Relaxed surfaces of GaRhO3 (C2/m)

Miller indices refer to the conventional cell with roughly a = 12.5 Å, b = 3.1 Å, c = 5.9 Å, beta = 103.4°. A slab's termination, or an adsorbate's site, needn't be the most stable one. Unless it was free, the lattice is the bulk crystal's, which may come from another functional.

A (20-1) slab (4 Ga, 12 O and 4 Rh atoms), relaxed in r2SCAN with the first 8 atoms held:
20
Lattice="3.118 0 0 1.559 7.5444 0 0 0 22.5023" pbc="T T F"
O 1.559 2.413 9.964
O 1.559 7.538 9.958
O 3.118 5.004 10.162
Ga 1.559 5.838 10.655
Ga 1.559 2.242 11.847
O 3.118 3.076 12.34
O 1.559 0.542 12.544
O 1.559 5.667 12.539
O 3.118 6.736 7.416
Ga 1.559 5.89 7.722
O 3.118 1.643 7.89
O 1.559 4.117 7.909
Rh 1.559 0.763 8.82
Rh 3.118 3.321 8.95
Rh 3.118 4.759 13.552
Rh 1.559 7.317 13.683
O 1.559 3.963 14.593
O 3.118 6.437 14.613
Ga 1.559 2.19 14.78
O 3.118 1.344 15.086

A (20-1) slab (4 Ga, 12 O and 4 Rh atoms), relaxed in r2SCAN with the first 10 atoms held:
20
Lattice="3.118 0 0 1.559 7.5444 0 0 0 22.5023" pbc="T T F"
O 3.118 6.736 6.166
Ga 1.559 5.89 6.472
O 3.118 1.643 6.64
O 1.559 4.117 6.659
Rh 1.559 0.763 7.57
Rh 3.118 3.321 7.7
O 1.559 2.413 8.714
O 1.559 7.538 8.708
O 3.118 5.004 8.912
Ga 1.559 5.838 9.405
Ga 1.559 2.315 10.579
O 3.118 3.148 10.999
O 1.559 5.786 11.285
O 1.559 0.996 11.877
Rh 3.118 4.781 12.281
Rh 1.559 7.377 12.645
O 1.559 3.932 13.272
O 3.118 6.383 13.424
Ga 1.559 2.143 13.551
O 3.118 1.344 14.078

A (20-1) slab with OH added as an adsorbate (8 Ga, 1 H, 25 O and 8 Rh atoms, net moment 1 μB), relaxed in r2SCAN with the first 20 atoms held:
42
Lattice="6.2359 0 0 1.559 7.5444 0 0 0 22.5023" pbc="T T F"
O 3.118 6.736 6.166
O 6.236 6.736 6.166
Ga 1.559 5.89 6.472
Ga 4.677 5.89 6.472
O 3.118 1.643 6.64
O 6.236 1.643 6.64
O 1.559 4.117 6.659
O 4.677 4.117 6.659
Rh 1.559 0.763 7.57
Rh 4.677 0.763 7.57
Rh 3.118 3.321 7.7
Rh 6.236 3.321 7.7
O 1.559 2.413 8.714
O 4.677 2.413 8.714
O 1.559 7.538 8.708
O 4.677 7.538 8.708
O 3.118 5.004 8.912
O 6.236 5.004 8.912
Ga 1.559 5.838 9.405
Ga 4.677 5.838 9.405
Ga 1.556 2.246 10.635
Ga 4.679 2.32 10.557
O 3.11 3.11 11.02
O 6.243 3.135 11.034
O 1.549 5.724 11.288
O 4.688 5.717 11.287
O 1.554 0.612 11.441
O 4.68 0.942 11.788
Rh 3.111 4.736 12.276
Rh 6.245 4.749 12.299
Rh 1.599 7.375 12.54
Rh 4.635 7.375 12.535
O 1.557 3.908 13.232
O 4.677 3.909 13.271
O 3.116 6.378 13.347
O 6.237 6.432 13.308
Ga 4.675 2.097 13.49
O 3.059 1.361 13.89
O 6.293 1.363 13.895
Ga 1.56 2.383 14.344
O 1.589 2.831 16.061
H 1.579 3.783 16.191

A (20-1) slab with OH added as an adsorbate (8 Ga, 1 H, 25 O and 8 Rh atoms, net moment 1 μB), relaxed in r2SCAN with the first 20 atoms held:
42
Lattice="6.2359 0 0 1.559 7.5444 0 0 0 22.5023" pbc="T T F"
O 3.118 6.736 6.166
O 6.236 6.736 6.166
Ga 1.559 5.89 6.472
Ga 4.677 5.89 6.472
O 3.118 1.643 6.64
O 6.236 1.643 6.64
O 1.559 4.117 6.659
O 4.677 4.117 6.659
Rh 1.559 0.763 7.57
Rh 4.677 0.763 7.57
Rh 3.118 3.321 7.7
Rh 6.236 3.321 7.7
O 1.559 2.413 8.714
O 4.677 2.413 8.714
O 1.559 7.538 8.708
O 4.677 7.538 8.708
O 3.118 5.004 8.912
O 6.236 5.004 8.912
Ga 1.559 5.838 9.405
Ga 4.677 5.838 9.405
Ga 1.563 2.225 10.601
Ga 4.677 2.237 10.61
O 3.113 3.072 11.08
O 6.245 3.061 11.094
O 4.675 5.607 11.259
O 1.565 5.716 11.305
O 1.551 0.575 11.372
O 4.689 0.587 11.378
Rh 3.115 4.739 12.303
Rh 6.243 4.73 12.294
Rh 4.674 7.313 12.382
Rh 1.566 7.383 12.483
O 1.544 3.998 13.346
O 4.696 3.964 13.301
O 3.138 6.433 13.316
O 6.22 6.436 13.272
O 3.117 1.289 13.597
O 6.241 1.498 14.019
Ga 1.679 2.328 14.078
Ga 4.565 2.316 14.08
O 3.131 2.884 15.382
H 3.133 3.842 15.512

A (20-1) slab (8 Ga, 24 O and 8 Rh atoms), relaxed in r2SCAN with the first 20 atoms held:
40
Lattice="6.2359 0 0 1.559 7.5444 0 0 0 22.5023" pbc="T T F"
O 3.118 6.736 6.166
O 6.236 6.736 6.166
Ga 1.559 5.89 6.472
Ga 4.677 5.89 6.472
O 3.118 1.643 6.64
O 6.236 1.643 6.64
O 1.559 4.117 6.659
O 4.677 4.117 6.659
Rh 1.559 0.763 7.57
Rh 4.677 0.763 7.57
Rh 3.118 3.321 7.7
Rh 6.236 3.321 7.7
O 1.559 2.413 8.714
O 4.677 2.413 8.714
O 1.559 7.538 8.708
O 4.677 7.538 8.708
O 3.118 5.004 8.912
O 6.236 5.004 8.912
Ga 1.559 5.838 9.405
Ga 4.677 5.838 9.405
Ga 1.559 2.316 10.579
Ga 4.677 2.316 10.579
O 3.118 3.149 10.999
O 6.236 3.149 10.999
O 1.559 5.787 11.285
O 4.677 5.787 11.285
O 1.559 0.997 11.878
O 4.677 0.997 11.878
Rh 3.118 4.782 12.282
Rh 6.236 4.782 12.282
Rh 1.559 7.378 12.645
Rh 4.677 7.378 12.645
O 1.559 3.934 13.273
O 4.677 3.933 13.273
O 3.118 6.384 13.424
O 6.236 6.384 13.424
Ga 1.559 2.145 13.55
Ga 4.677 2.144 13.551
O 3.118 1.346 14.078
O 6.236 1.346 14.078

A (20-1) slab (8 Ga, 24 O and 8 Rh atoms), relaxed in HSE06+D4 with the first 20 atoms held:
40
Lattice="6.2359 0 0 1.559 7.5444 0 0 0 22.5023" pbc="T T F"
O 3.118 6.736 6.166
O 6.236 6.736 6.166
Ga 1.559 5.89 6.472
Ga 4.677 5.89 6.472
O 3.118 1.643 6.64
O 6.236 1.643 6.64
O 1.559 4.117 6.659
O 4.677 4.117 6.659
Rh 1.559 0.763 7.57
Rh 4.677 0.763 7.57
Rh 3.118 3.321 7.7
Rh 6.236 3.321 7.7
O 1.559 2.413 8.714
O 4.677 2.413 8.714
O 1.559 7.538 8.708
O 4.677 7.538 8.708
O 3.118 5.004 8.912
O 6.236 5.004 8.912
Ga 1.559 5.838 9.405
Ga 4.677 5.838 9.405
Ga 1.559 2.312 10.562
Ga 4.677 2.312 10.562
O 3.118 3.131 10.987
O 6.236 3.131 10.987
O 1.559 5.772 11.267
O 4.677 5.772 11.267
O 1.559 0.963 11.815
O 4.677 0.963 11.815
Rh 3.118 4.775 12.227
Rh 6.236 4.775 12.227
Rh 1.559 7.369 12.577
Rh 4.677 7.369 12.577
O 1.559 3.913 13.182
O 4.677 3.913 13.182
O 3.118 6.385 13.342
O 6.236 6.385 13.342
Ga 1.559 2.134 13.478
Ga 4.677 2.134 13.478
O 3.118 1.337 13.981
O 6.236 1.337 13.981

A (20-1) slab with OH added as an adsorbate (8 Ga, 1 H, 25 O and 8 Rh atoms, net moment 1 μB), relaxed in HSE06+D4 with the first 20 atoms held:
42
Lattice="6.2359 0 0 1.559 7.5444 0 0 0 22.5023" pbc="T T F"
O 3.118 6.736 6.166
O 6.236 6.736 6.166
Ga 1.559 5.89 6.472
Ga 4.677 5.89 6.472
O 3.118 1.643 6.64
O 6.236 1.643 6.64
O 1.559 4.117 6.659
O 4.677 4.117 6.659
Rh 1.559 0.763 7.57
Rh 4.677 0.763 7.57
Rh 3.118 3.321 7.7
Rh 6.236 3.321 7.7
O 1.559 2.413 8.714
O 4.677 2.413 8.714
O 1.559 7.538 8.708
O 4.677 7.538 8.708
O 3.118 5.004 8.912
O 6.236 5.004 8.912
Ga 1.559 5.838 9.405
Ga 4.677 5.838 9.405
Ga 4.678 2.314 10.539
Ga 1.557 2.244 10.624
O 3.112 3.093 11.008
O 6.242 3.127 11.019
O 1.551 5.711 11.268
O 4.687 5.711 11.265
O 1.551 0.606 11.423
O 4.683 0.909 11.724
Rh 3.113 4.733 12.22
Rh 6.244 4.741 12.239
Rh 1.602 7.364 12.484
Rh 4.631 7.366 12.478
O 1.552 3.893 13.146
O 4.683 3.896 13.183
O 6.238 6.424 13.198
O 3.117 6.385 13.287
Ga 4.675 2.092 13.418
O 3.058 1.36 13.793
O 6.291 1.355 13.799
Ga 1.557 2.377 14.251
O 1.564 2.821 15.968
H 1.574 3.769 16.111
